Relaxed crystal structures

Ba2LaPuO6 (Fm-3m), relaxed in r2SCAN:
{"group": "Fm-3m", "cell": {"a": 8.935}, "sites": [["Ba", "8c", 0.25, 0.25, 0.25], ["La", "4a", 0, 0, 0], ["Pu", "4b", 0.5, 0.5, 0.5], ["O", "24e", 0.2625, 0, 0]]}

Ra2LaPaO6 (Fm-3m), relaxed in r2SCAN:
{"group": "Fm-3m", "cell": {"a": 9.101}, "sites": [["Ra", "8c", 0.25, 0.25, 0.25], ["La", "4a", 0, 0, 0], ["Pa", "4b", 0.5, 0.5, 0.5], ["O", "24e", 0.261, 0, 0]]}

Ra2LaPaO6 (Fm-3m), relaxed in HSE06:
{"group": "Fm-3m", "cell": {"a": 9.076}, "sites": [["Ra", "8c", 0.25, 0.25, 0.25], ["La", "4a", 0, 0, 0], ["Pa", "4b", 0.5, 0.5, 0.5], ["O", "24e", 0.2614, 0, 0]]}

Cs2LaNpO6 (Fm-3m), relaxed in r2SCAN:
{"group": "Fm-3m", "cell": {"a": 8.965}, "sites": [["Cs", "8c", 0.25, 0.25, 0.25], ["La", "4a", 0, 0, 0], ["Np", "4b", 0.5, 0.5, 0.5], ["O", "24e", 0.2735, 0, 0]]}

Ba2LaTaO6 (Fm-3m), relaxed in r2SCAN:
{"group": "Fm-3m", "cell": {"a": 8.697}, "sites": [["Ba", "8c", 0.25, 0.25, 0.25], ["La", "4a", 0, 0, 0], ["Ta", "4b", 0.5, 0.5, 0.5], ["O", "24e", 0.2711, 0, 0]]}

Ra2LaPaO6 (R-3), relaxed in r2SCAN:
{"group": "R-3", "cell": {"a": 6.432, "c": 15.504}, "sites": [["Ra", "6c", 0, 0, 0.2518], ["La", "3a", 0, 0, 0], ["Pa", "3b", 0, 0, 0.5], ["O", "18f", 0.2421, 0.3527, 0.0861]]}
